Relaxed surfaces of TaVO3 (R3c)

Miller indices refer to the conventional cell with roughly a = 5.2 Å, c = 14.2 Å. A slab's termination, or an adsorbate's site, needn't be the most stable one. Unless it was free, the lattice is the bulk crystal's, which may come from another functional.

A (0001) slab (18 O, 6 Ta and 6 V atoms, net moment 14 μB), relaxed in r2SCAN with the first 12 atoms held:
30
Lattice="5.1409 0 0 -2.5704 4.4521 0 0 0 29.1076" pbc="T T F"
Ta 0 0 12.021
V 0 2.968 12.268
O 1.636 0.072 13.337
O 4.261 1.381 13.337
O 1.815 2.999 13.337
Ta 2.57 1.484 14.43
V 0 0 14.677
O 3.326 0.031 15.746
O 0.935 1.556 15.746
O 3.451 2.865 15.746
Ta 0 2.968 16.839
V 2.57 1.484 17.086
V 5.14 0 7.881
O -0.89 1.556 8.595
O 1.667 2.903 8.595
O -0.779 4.444 8.596
Ta -0.001 2.968 9.543
V 2.57 1.484 9.816
O 0.756 1.528 10.939
O -1.627 3.033 10.939
O 0.869 4.343 10.937
O -0.981 4.262 18.021
O -0.746 1.507 18.154
O 1.564 3.095 18.159
Ta 0.082 0.096 19.384
V -0.188 2.978 19.524
O 3.107 2.862 20.442
O 0.889 4.342 20.514
Ta 2.215 1.269 20.922
O 0.329 1.473 20.917

A (10-17) slab (36 O, 12 Ta and 12 V atoms, net moment 30 μB), relaxed in r2SCAN with the first 23 atoms held:
60
Lattice="5.1409 0 0 -2.5704 11.4513 0 0 0 26.7887" pbc="T T F"
O -1.69 11.448 11.295
O -0.756 6.274 11.55
V 2.57 9.558 11.597
O 3.505 1.184 11.846
Ta 0 4.402 12.133
O 1.69 7.742 12.232
O 0.756 2.567 12.487
V 2.57 5.852 12.533
O -0.935 8.929 12.782
Ta 0 0.696 13.07
O 3.451 4.036 13.168
O 1.815 10.312 13.424
V 2.57 2.146 13.47
O 0.935 5.223 13.719
Ta 2.57 8.441 14.006
O 1.69 0.33 14.105
O 3.326 6.606 14.36
V 0 9.891 14.407
O 4.206 1.517 14.656
Ta 2.57 4.735 14.943
O 0.88 8.075 15.041
O 1.815 2.9 15.297
V 0 6.185 15.343
O 1.442 9.185 7.373
Ta 2.51 10.697 7.952
Ta 2.633 7.901 8.409
O -0.829 11.048 8.546
O 3.235 5.926 8.621
V -0.269 9.071 8.634
O 4.261 0.603 9.097
Ta 2.621 4.241 9.419
O 0.837 7.455 9.472
V -0.028 5.53 9.63
O 1.977 2.292 9.734
O -1.648 8.451 10.11
Ta 2.563 0.45 10.213
O -0.798 3.656 10.278
V 0.07 1.791 10.622
O 0.652 9.968 10.655
O 1.578 4.963 10.872
Ta 0.015 8.113 11.227
O -1.6 9.254 15.584
Ta 2.518 1.018 15.969
O -0.893 4.402 15.968
O 0.735 10.628 16.225
V -0.009 2.467 16.328
O 1.616 5.594 16.526
O 0.876 0.62 16.779
Ta 0.027 8.799 17.037
O -0.72 6.954 17.149
V 2.602 10.248 17.18
O 3.433 1.909 17.391
O 1.691 8.459 17.813
Ta 0.045 5.114 17.972
O 0.762 3.339 18.062
V 2.559 6.622 18.123
O -0.947 9.658 18.29
V 2.595 3.099 18.691
O 3.48 4.826 18.765
O 0.976 5.991 19.237

A (01-18) slab (42 O, 14 Ta and 14 V atoms, net moment 33.3 μB), relaxed in r2SCAN with the first 26 atoms held:
70
Lattice="5.1409 0 0 0 12.8128 0 0 0 26.5279" pbc="T T F"
O 0.88 6.364 11.407
O 4.261 12.77 11.407
V 2.57 3.307 11.494
V 2.57 9.714 11.494
O 3.505 5.151 11.899
O 1.636 11.557 11.899
Ta 2.57 0.464 12.381
Ta 2.57 6.87 12.381
O 0.756 3.738 12.473
O 4.385 10.145 12.473
O 3.451 2.238 13.081
O 1.69 8.645 13.081
V 0 5.588 13.168
V 0 11.995 13.168
O 0.935 1.026 13.573
O 4.206 7.432 13.573
Ta 0 2.745 14.055
O 1.815 6.019 14.147
Ta 0 9.151 14.055
O 3.326 12.426 14.147
V 2.57 1.463 14.842
O 4.261 4.519 14.756
V 2.57 7.869 14.842
O 0.88 10.926 14.756
O 1.636 3.307 15.248
O 3.505 9.713 15.248
O 3.031 3.641 7.505
O 2.11 10.047 7.505
O 0.914 1.842 8.223
O 4.226 8.248 8.223
V 2.622 5.373 8.377
V 2.519 11.779 8.377
O 3.478 0.677 8.621
O 1.663 7.084 8.621
Ta 2.557 2.384 8.747
Ta 2.584 8.791 8.747
O 4.314 5.622 9.292
O 0.827 12.029 9.292
V 5.126 1.025 9.772
O 1.716 4.123 9.772
V 0.015 7.432 9.772
O 3.425 10.529 9.772
O 4.171 2.884 10.215
O 0.97 9.291 10.215
Ta 5.115 4.586 10.667
Ta 0.026 10.992 10.667
O 1.791 1.498 10.862
O 3.35 7.905 10.862
O 4.508 1.834 15.742
Ta 2.575 5.016 15.739
O 0.633 8.24 15.742
Ta 2.566 11.422 15.739
O 1.65 0.301 16.368
O 3.491 6.708 16.368
V 5.052 3.746 16.539
V 0.089 10.152 16.539
O 0.94 5.633 16.971
O 4.201 12.039 16.971
O 3.251 4.196 17.547
O 1.89 10.602 17.547
Ta 5.107 0.974 17.565
Ta 0.034 7.381 17.565
O 0.886 2.782 17.987
O 4.255 9.189 17.987
V 2.655 6.175 18.192
V 2.486 12.581 18.192
Ta 2.701 2.535 18.566
Ta 2.439 8.942 18.566
O 3.832 1.023 19.108
O 1.309 7.429 19.108

A (01-12) slab (18 O, 6 Ta and 6 V atoms, net moment 12 μB), relaxed in r2SCAN with the first 10 atoms held:
30
Lattice="5.1409 0 0 0 5.659 0 0 0 24.8936" pbc="T T F"
O 4.261 2.401 11.241
O 3.451 5.23 11.241
Ta 0 0.556 11.726
Ta 2.57 3.386 11.726
O 1.636 1.714 12.355
O 0.935 4.544 12.355
V 0 2.818 13.119
V 2.57 5.647 13.119
O 4.385 0.915 13.653
O 3.326 3.744 13.653
O 0.79 1.518 7.294
O 1.781 4.348 7.294
Ta 2.309 2.539 8.026
Ta 0.261 5.368 8.026
O 3.559 1.047 8.462
O 4.152 3.877 8.462
V 0.043 2.201 9.219
V 2.528 5.031 9.219
O 0.724 0.316 9.876
O 1.847 3.146 9.876
O 0.871 2.784 14.992
O 1.7 5.613 14.992
Ta 0.005 0.914 15.583
Ta 2.565 3.743 15.583
O 3.534 2.121 16.171
O 4.178 4.95 16.171
V 2.487 0.42 16.837
V 0.083 3.249 16.837
O 0.785 1.378 17.315
O 1.785 4.208 17.315
